Relaxed structures: MoSe2 on GaTe

In the stack, the two sheets are strained by up to about 3% to share a cell.

The stack (Ga18Mo13Se26Te18), relaxed in r2SCAN+rVV10:
75
Lattice="12.0613 0 0 -6.0307 10.4454 0 0 0 25.9486" pbc="T T F"
Te 0 2.324 6.982
Te 4.022 2.321 6.978
Te 8.039 2.322 6.977
Te -2.009 5.803 6.977
Te 2.011 5.804 6.978
Te 6.03 5.802 6.976
Te -4.018 9.283 6.98
Te 0 9.284 6.978
Te 4.017 9.284 6.98
Ga 0 -0.001 8.253
Ga 4.022 0.001 8.26
Ga 8.037 0.003 8.26
Ga 2.015 3.483 8.259
Ga 6.03 3.483 8.264
Ga 10.047 3.483 8.259
Ga 0.001 6.963 8.26
Ga 4.022 6.961 8.26
Ga 8.04 6.959 8.259
Ga 4.027 0 10.684
Ga 8.033 0.005 10.684
Ga 2.02 3.487 10.682
Ga 6.032 3.484 10.687
Ga 10.043 3.488 10.682
Ga 0.001 6.965 10.685
Ga 4.022 6.958 10.683
Ga 8.039 6.954 10.682
Ga 6.029 10.443 10.677
Te 0.003 2.326 11.948
Te 4.028 2.317 11.97
Te 8.037 2.328 11.973
Te -2.007 5.806 11.974
Te 2.016 5.806 11.974
Te 6.029 5.801 11.978
Te -4.023 9.274 11.958
Te -0.001 9.282 11.979
Te 4.01 9.287 11.961
Se 5.411 0.443 15.637
Se 8.667 1.233 15.646
Se 6.338 3.651 15.635
Se -2.475 4.446 15.643
Se 0.765 5.252 15.643
Se 4.022 6.063 15.637
Se 7.274 6.87 15.639
Se -1.547 7.672 15.635
Se 1.705 8.472 15.635
Se -0.156 2.04 15.666
Se 3.082 2.853 15.651
Se 4.961 9.278 15.654
Se -3.864 10.092 15.657
Mo 0.312 0.17 17.308
Mo 3.559 0.979 17.296
Mo 6.805 1.776 17.286
Mo 10.049 2.578 17.299
Mo 1.234 3.385 17.301
Mo 4.484 4.189 17.288
Mo 7.732 4.99 17.286
Mo -1.086 5.794 17.288
Mo 2.164 6.597 17.285
Mo 5.416 7.4 17.291
Mo -3.399 8.208 17.291
Mo -0.153 9.01 17.283
Mo 3.096 9.807 17.293
Se 5.416 0.438 18.935
Se 8.657 1.238 18.939
Se 3.095 2.852 18.942
Se 6.341 3.651 18.933
Se -2.477 4.457 18.938
Se 0.771 5.263 18.937
Se 4.02 6.061 18.934
Se 7.271 6.864 18.935
Se -1.543 7.671 18.933
Se 1.7 8.47 18.934
Se 4.948 9.27 18.944
Se -3.859 10.08 18.945
Se -0.157 2.046 18.95
